Relaxed point defects in BaPtAuSb2 (P21/m)

Each is one defect in a periodic cell, named by the atoms that it adds and removes. Nearby atoms may have rearranged, and its site needn't be the most stable one. Unless it was free, the lattice is the bulk crystal's, which may come from another functional.

One Pt vacancy (Au12Ba12Pt11Sb24), relaxed in r2SCAN+rVV10:
59
Lattice="-9.6603 0 -0.0282 -9.5046 0 -10.739 -19.0091 -14.4611 -21.4779" pbc="T T T"
Ba -32.184 -13.256 -29.58
Ba -27.352 -13.256 -29.584
Sb -32.213 -10.867 -26.874
Sb -29.783 -13.256 -26.812
Sb -24.982 -13.256 -26.81
Sb -27.382 -10.851 -26.806
Pt -32.222 -13.256 -25.663
Ba -29.838 -10.839 -24.164
Ba -24.992 -10.841 -24.149
Sb -27.392 -13.256 -23.077
Sb -22.564 -13.256 -22.951
Sb -27.391 -8.43 -22.974
Sb -22.561 -8.436 -22.971
Au -25.042 -13.256 -21.513
Au -20.104 -13.256 -21.514
Au -27.521 -10.914 -21.516
Au -22.694 -10.843 -21.476
Au -24.983 -8.443 -21.484
Au -20.151 -8.441 -21.47
Sb -25.116 -10.848 -20.015
Sb -20.284 -10.846 -20
Ba -22.68 -8.44 -18.819
Ba -17.85 -8.444 -18.82
Pt -20.28 -10.866 -17.334
Pt -15.459 -10.863 -17.324
Pt -20.27 -6.025 -17.327
Pt -15.479 -6.025 -17.314
Sb -20.287 -8.449 -16.127
Sb -15.467 -8.449 -16.113
Sb -22.712 -6.025 -16.148
Sb -17.879 -6.025 -16.123
Pt -22.714 -8.44 -14.925
Pt -17.883 -8.423 -14.908
Pt -22.714 -3.611 -14.925
Pt -17.883 -3.628 -14.908
Ba -20.328 -6.025 -13.432
Ba -15.488 -6.025 -13.415
Sb -17.887 -3.621 -12.235
Sb -13.057 -3.615 -12.232
Au -18.025 -6.025 -10.779
Au -18.017 -1.137 -10.777
Au -13.188 -6.025 -10.743
Au -15.479 -3.608 -10.745
Au -10.647 -3.609 -10.731
Au -13.189 -1.208 -10.737
Sb -15.616 -6.025 -9.276
Sb -10.783 -6.025 -9.258
Sb -15.612 -1.203 -9.276
Sb -10.78 -1.205 -9.261
Ba -13.175 -3.611 -8.08
Ba -8.346 -3.607 -8.081
Pt -10.776 -1.185 -6.595
Pt -5.955 -1.188 -6.585
Sb -10.782 -3.602 -5.388
Sb -5.962 -3.601 -5.374
Sb -13.204 -1.184 -5.396
Sb -8.373 -1.2 -5.328
Ba -10.829 -1.212 -2.686
Ba -5.983 -1.209 -2.671

One Ba vacancy (Au12Ba11Pt12Sb24), relaxed in r2SCAN+rVV10:
59
Lattice="-9.6603 0 -0.0282 -9.5046 0 -10.739 -19.0091 -14.4611 -21.4779" pbc="T T T"
Ba -32.195 -13.256 -29.575
Sb -29.774 -13.256 -26.943
Sb -24.996 -13.256 -26.923
Sb -32.215 -10.847 -26.851
Pt -32.22 -13.256 -25.664
Pt -27.392 -13.256 -25.658
Ba -29.815 -10.859 -24.182
Ba -24.992 -10.855 -24.17
Sb -27.33 -13.256 -23.009
Sb -22.495 -13.256 -22.962
Sb -27.377 -8.452 -22.979
Sb -22.549 -8.445 -22.953
Au -24.921 -13.256 -21.547
Au -27.581 -10.884 -21.519
Au -24.966 -8.529 -21.462
Au -20.139 -8.5 -21.466
Au -20.004 -13.256 -21.438
Au -22.749 -10.85 -21.446
Sb -25.217 -10.938 -19.989
Sb -20.285 -10.904 -19.977
Ba -22.686 -8.449 -18.843
Ba -17.85 -8.448 -18.826
Pt -20.323 -10.814 -17.334
Pt -15.429 -10.823 -17.322
Pt -20.283 -6.025 -17.345
Pt -15.464 -6.025 -17.336
Sb -17.881 -10.881 -16.202
Sb -20.291 -8.428 -16.113
Sb -15.465 -8.431 -16.104
Sb -22.712 -6.025 -16.144
Sb -17.878 -6.025 -16.112
Sb -20.291 -3.623 -16.113
Sb -15.465 -3.62 -16.104
Pt -17.883 -8.464 -14.908
Pt -22.715 -8.425 -14.908
Pt -22.715 -3.625 -14.908
Pt -17.883 -3.587 -14.908
Ba -20.321 -6.025 -13.408
Ba -15.49 -6.025 -13.389
Sb -17.872 -3.599 -12.24
Sb -13.044 -3.606 -12.214
Au -18.023 -6.025 -10.773
Au -13.19 -6.025 -10.758
Au -18.076 -1.167 -10.78
Au -10.635 -3.551 -10.727
Au -15.462 -3.522 -10.723
Au -13.245 -1.201 -10.707
Sb -15.611 -6.025 -9.3
Sb -10.779 -6.025 -9.277
Sb -15.713 -1.113 -9.25
Sb -10.78 -1.147 -9.238
Ba -13.181 -3.602 -8.104
Ba -8.346 -3.603 -8.087
Pt -10.818 -1.237 -6.595
Pt -5.925 -1.228 -6.583
Sb -8.376 -1.17 -5.463
Sb -13.206 -1.204 -5.373
Ba -10.805 -1.192 -2.704
Ba -5.983 -1.195 -2.692

One Au vacancy (Au11Ba12Pt12Sb24), relaxed in r2SCAN+rVV10:
59
Lattice="-9.6603 0 -0.0282 -9.5046 0 -10.739 -19.0091 -14.4611 -21.4779" pbc="T T T"
Ba -32.216 -13.256 -29.623
Ba -27.322 -13.256 -29.592
Sb -29.803 -13.256 -26.908
Sb -24.97 -13.256 -26.866
Pt -32.203 -13.256 -25.674
Pt -27.414 -13.256 -25.664
Ba -29.837 -10.849 -24.168
Ba -25.007 -10.865 -24.13
Sb -27.445 -13.256 -23.007
Sb -22.567 -13.256 -22.98
Sb -27.412 -8.453 -22.969
Sb -22.589 -8.448 -22.957
Au -20.18 -13.256 -21.552
Au -27.413 -10.948 -21.502
Au -22.737 -10.937 -21.488
Au -20.182 -8.466 -21.485
Au -25.01 -8.397 -21.468
Sb -20.261 -10.862 -20.033
Sb -25.089 -10.779 -20.028
Ba -22.666 -8.438 -18.84
Ba -17.856 -8.438 -18.827
Pt -20.291 -10.844 -17.364
Pt -20.294 -6.025 -17.351
Pt -15.461 -10.826 -17.329
Pt -15.464 -6.025 -17.309
Sb -22.712 -10.846 -16.143
Sb -17.883 -10.845 -16.129
Sb -20.295 -8.439 -16.129
Sb -15.467 -8.433 -16.097
Sb -22.709 -6.025 -16.129
Sb -17.893 -6.025 -16.114
Sb -15.467 -3.618 -16.097
Pt -22.716 -8.441 -14.915
Pt -17.89 -8.441 -14.899
Pt -22.716 -3.61 -14.915
Pt -17.89 -3.61 -14.899
Ba -20.332 -6.025 -13.415
Ba -15.507 -6.025 -13.414
Sb -17.908 -3.598 -12.23
Sb -13.085 -3.603 -12.218
Au -17.975 -6.025 -10.777
Au -13.207 -6.025 -10.765
Au -17.909 -1.102 -10.764
Au -15.505 -3.653 -10.729
Au -10.677 -3.584 -10.746
Au -13.233 -1.114 -10.749
Sb -10.771 -6.025 -9.286
Sb -15.584 -1.272 -9.289
Sb -10.756 -1.189 -9.294
Sb -15.602 -6.025 -9.246
Ba -13.161 -3.613 -8.101
Ba -8.351 -3.613 -8.088
Pt -10.787 -1.207 -6.625
Pt -5.956 -1.225 -6.59
Sb -10.79 -3.612 -5.39
Sb -13.208 -1.205 -5.404
Sb -8.379 -1.206 -5.39
Ba -10.827 -1.202 -2.69
Ba -5.998 -1.186 -2.652

One Sb vacancy (Au12Ba12Pt12Sb23), relaxed in r2SCAN+rVV10:
59
Lattice="-9.6603 0 -0.0282 -9.5046 0 -10.739 -19.0091 -14.4611 -21.4779" pbc="T T T"
Ba -32.182 -13.278 -29.563
Ba -27.354 -13.284 -29.591
Sb -29.811 -13.284 -26.863
Sb -24.961 -13.283 -26.858
Sb -32.216 -10.873 -26.862
Sb -27.386 -10.868 -26.861
Pt -32.229 -13.28 -25.657
Pt -27.385 -13.297 -25.731
Ba -29.814 -10.92 -24.13
Ba -25.033 -10.929 -24.12
Sb -22.582 -13.333 -22.95
Au -27.414 -13.195 -22.98
Sb -27.401 -8.539 -23.004
Sb -22.577 -8.511 -22.953
Au -22.69 -10.939 -21.502
Au -25.008 -8.394 -21.488
Au -20.164 -8.39 -21.468
Au -25.052 -13.265 -21.418
Au -20.142 -13.256 -21.422
Au -27.527 -10.856 -21.379
Sb -25.11 -10.819 -20.028
Sb -20.291 -10.814 -20.01
Ba -22.681 -8.446 -18.833
Ba -17.852 -8.433 -18.797
Pt -20.29 -10.876 -17.331
Pt -15.462 -10.872 -17.321
Pt -20.288 -6.037 -17.335
Pt -15.467 -6.034 -17.323
Sb -20.302 -8.458 -16.12
Sb -15.462 -8.46 -16.106
Sb -22.715 -6.04 -16.133
Sb -17.885 -6.041 -16.12
Sb -20.301 -3.626 -16.108
Sb -15.466 -3.625 -16.089
Pt -22.719 -8.46 -14.906
Pt -17.889 -8.45 -14.925
Pt -22.717 -3.632 -14.891
Pt -17.893 -3.645 -14.891
Ba -20.339 -6.061 -13.416
Ba -15.502 -6.065 -13.407
Sb -17.919 -3.783 -12.215
Sb -13.087 -3.634 -12.207
Au -18.005 -6.173 -10.798
Au -15.584 -3.508 -10.773
Au -13.18 -6.05 -10.737
Au -10.615 -3.517 -10.749
Au -13.179 -1.277 -10.683
Sb -15.601 -5.99 -9.281
Sb -10.778 -5.985 -9.266
Sb -15.599 -1.187 -9.288
Sb -10.767 -1.185 -9.289
Ba -13.175 -3.6 -8.093
Ba -8.345 -3.611 -8.12
Pt -10.792 -1.221 -6.606
Pt -5.943 -1.224 -6.586
Sb -8.375 -1.253 -5.379
Sb -13.202 -1.226 -5.355
Ba -10.74 -1.178 -2.588
Ba -6.073 -1.179 -2.597
